Relaxed structures from a DFT study of anatase TiO2 with 1 Ga for Ti and 1 interstitial H in 16 formula units; lowest arrangement found, stress-free

They can include metastable forms, forms that only their symmetry keeps from distorting, and reference structures, such as a clean host or a free molecule. Many lattices were held, and may come from another functional. Learned potentials proposed many of the starting structures, and made any amorphous part.

A crystal, started in the anatase structure (GaTi15HO32), loosely relaxed in PBEsol with the lattice free:
{"group": "Pm", "cell": {"a": 7.52, "b": 7.581, "c": 9.565, "beta": 90.0}, "sites": [["Ga", "1a", 0.7542, 0, 0.4967], ["H", "1a", 0.9318, 0, 0.7205], ["O", "1a", 0.0025, 0, 0.0408], ["O", "1a", 0.0055, 0, 0.4563], ["O", "1a", 0.2315, 0, 0.7096], ["O", "1a", 0.2536, 0, 0.294], ["O", "1a", 0.5012, 0, 0.46], ["O", "1a", 0.5031, 0, 0.0451], ["O", "1a", 0.7531, 0, 0.2893], ["O", "1a", 0.8002, 0, 0.7145], ["O", "1b", 0.0027, 0.5, 0.0449], ["O", "1b", 0.0036, 0.5, 0.4594], ["O", "1b", 0.2526, 0.5, 0.2936], ["O", "1b", 0.2635, 0.5, 0.7106], ["O", "1b", 0.5018, 0.5, 0.4564], ["O", "1b", 0.5026, 0.5, 0.0425], ["O", "1b", 0.7436, 0.5, 0.7145], ["O", "1b", 0.753, 0.5, 0.2943], ["O", "2c", 0.0024, 0.2598, 0.7945], ["O", "2c", 0.0051, 0.2504, 0.2081], ["O", "2c", 0.2536, 0.2519, 0.9584], ["O", "2c", 0.2539, 0.2511, 0.5457], ["O", "2c", 0.5012, 0.2507, 0.2085], ["O", "2c", 0.5039, 0.2304, 0.7924], ["O", "2c", 0.7484, 0.2535, 0.55], ["O", "2c", 0.7519, 0.2526, 0.9604], ["Ti", "1a", 0.003, 0, 0.2513], ["Ti", "1a", 0.2531, 0, 0.5008], ["Ti", "1a", 0.5046, 0, 0.2536], ["Ti", "1b", 0.0047, 0.5, 0.2502], ["Ti", "1b", 0.2543, 0.5, 0.5028], ["Ti", "1b", 0.5008, 0.5, 0.2492], ["Ti", "1b", 0.7527, 0.5, 0.4972], ["Ti", "2c", 0.003, 0.2502, 0.0031], ["Ti", "2c", 0.2501, 0.2504, 0.7506], ["Ti", "2c", 0.5026, 0.248, 0.0046], ["Ti", "2c", 0.7466, 0.2619, 0.7522]]}

A crystal, started in the anatase structure (1 Ga, 1 H, 32 O and 15 Ti atoms), relaxed in PBEsol with the lattice free:
49
Lattice="7.5377 0.0017 -0.0079 0.0017 7.5513 -0.0007 -0.0098 -0.0009 9.5801" pbc="T T T"
O 7.51 5.639 0.348
O 3.724 1.862 0.358
O 7.506 1.864 0.356
O 3.722 5.641 0.351
O 3.767 3.747 1.917
O 7.474 3.747 1.938
O 7.504 7.532 1.915
O 3.737 7.533 1.952
Ti 3.739 1.875 2.342
Ti 7.503 1.861 2.329
Ti 3.729 5.623 2.362
Ti 7.516 5.642 2.355
O 1.845 1.909 2.746
O 1.85 5.608 2.726
O 5.626 5.641 2.749
O 5.625 1.866 2.761
O 7.51 1.732 4.338
O 3.738 1.932 4.323
O 3.763 5.573 4.316
O 7.487 5.762 4.323
Ti 5.609 1.871 4.745
Ti 1.814 1.992 4.73
Ga 1.829 5.606 4.724
Ti 5.628 5.633 4.731
H 3.184 7.501 4.963
O 2.201 7.526 5.081
O 5.692 3.743 5.151
O 1.788 3.75 5.158
O 5.477 7.536 5.166
O 1.798 1.84 6.688
O 5.611 1.866 6.728
O 5.616 5.64 6.731
O 1.8 5.663 6.74
Ti 5.61 3.756 7.131
Ti 5.591 7.529 7.131
Ti 1.827 3.747 7.165
Ti 1.824 7.489 7.233
O 3.718 3.738 7.534
O 7.479 7.547 7.537
O 7.485 3.737 7.559
O 3.729 7.546 7.57
O 1.837 3.749 9.123
O 5.603 3.755 9.121
O 1.837 7.515 9.129
O 5.608 7.519 9.14
Ti 3.728 3.757 9.532
Ti 7.48 3.758 9.541
Ti 7.467 7.52 9.546
Ti 3.746 7.522 9.563

A crystal, started in the anatase structure (1 Ga, 1 H, 32 O and 15 Ti atoms), relaxed in r2SCAN+rVV10 with the lattice free:
49
Lattice="7.5472 0.0011 -0.0078 0.0011 7.5607 0.0007 -0.0097 0.0009 9.5459" pbc="T T T"
O 3.729 5.648 0.348
O 7.518 5.646 0.344
O 3.73 1.863 0.354
O 7.514 1.866 0.351
O 3.775 3.752 1.917
O 7.482 3.753 1.941
O 7.52 7.54 1.915
O 3.735 7.541 1.956
Ti 3.742 1.877 2.335
Ti 7.513 1.861 2.321
Ti 3.732 5.627 2.362
Ti 7.529 5.65 2.354
O 1.847 1.917 2.731
O 5.632 1.863 2.746
O 1.853 5.61 2.716
O 5.633 5.653 2.738
O 7.521 1.726 4.33
O 3.742 1.945 4.316
O 3.764 5.566 4.313
O 7.502 5.777 4.319
Ti 5.619 1.874 4.728
Ti 1.817 1.997 4.715
Ga 1.833 5.61 4.707
Ti 5.636 5.641 4.714
H 3.163 7.515 4.938
O 2.192 7.532 5.046
O 5.713 3.749 5.127
O 1.773 3.758 5.132
O 5.48 7.545 5.142
O 1.809 1.844 6.669
O 5.617 1.868 6.71
O 5.622 5.647 6.714
O 1.808 5.671 6.716
Ti 1.831 3.764 7.138
Ti 5.62 3.761 7.106
Ti 5.597 7.537 7.105
Ti 1.827 7.504 7.205
O 3.723 3.747 7.501
O 7.497 3.744 7.528
O 3.732 7.552 7.538
O 7.489 7.554 7.502
O 1.84 3.757 9.097
O 5.611 3.76 9.094
O 1.838 7.529 9.1
O 5.615 7.533 9.114
Ti 3.734 3.764 9.498
Ti 7.491 3.766 9.51
Ti 3.75 7.531 9.532
Ti 7.476 7.53 9.513

A crystal, started in the anatase structure (1 Ga, 1 H, 32 O and 15 Ti atoms), relaxed in LDA with the lattice free:
49
Lattice="7.4779 0.002 -0.008 0.002 7.4903 0.0005 -0.01 0.0006 9.4933" pbc="T T T"
O 7.446 1.849 0.349
O 3.69 5.596 0.347
O 7.452 5.594 0.344
O 3.691 1.848 0.352
O 3.738 3.717 1.902
O 7.414 3.718 1.926
O 3.71 7.473 1.941
O 7.44 7.471 1.901
Ti 7.441 1.845 2.309
Ti 3.708 1.862 2.321
Ti 3.7 5.578 2.342
Ti 7.456 5.597 2.334
O 1.829 1.893 2.718
O 5.579 1.854 2.734
O 1.835 5.565 2.702
O 5.581 5.595 2.725
O 7.45 1.697 4.302
O 3.706 1.929 4.287
O 3.729 5.516 4.284
O 7.431 5.735 4.292
Ti 5.568 1.855 4.702
Ti 1.804 1.97 4.685
Ga 1.816 5.566 4.682
Ti 5.584 5.588 4.69
H 3.198 7.436 4.928
O 2.21 7.466 5.041
O 1.761 3.722 5.105
O 5.656 3.714 5.101
O 5.401 7.475 5.116
O 1.781 1.827 6.63
O 5.571 1.85 6.67
O 1.783 5.618 6.678
O 5.575 5.595 6.674
Ti 1.81 3.723 7.094
Ti 5.565 3.725 7.067
Ti 5.545 7.468 7.071
Ti 1.809 7.436 7.161
O 3.687 3.707 7.46
O 7.426 3.706 7.488
O 3.696 7.488 7.5
O 7.419 7.489 7.465
O 1.821 3.724 9.043
O 5.558 3.728 9.041
O 1.821 7.457 9.051
O 5.562 7.459 9.059
Ti 3.696 3.728 9.443
Ti 7.422 3.729 9.455
Ti 3.711 7.463 9.478
Ti 7.409 7.462 9.458
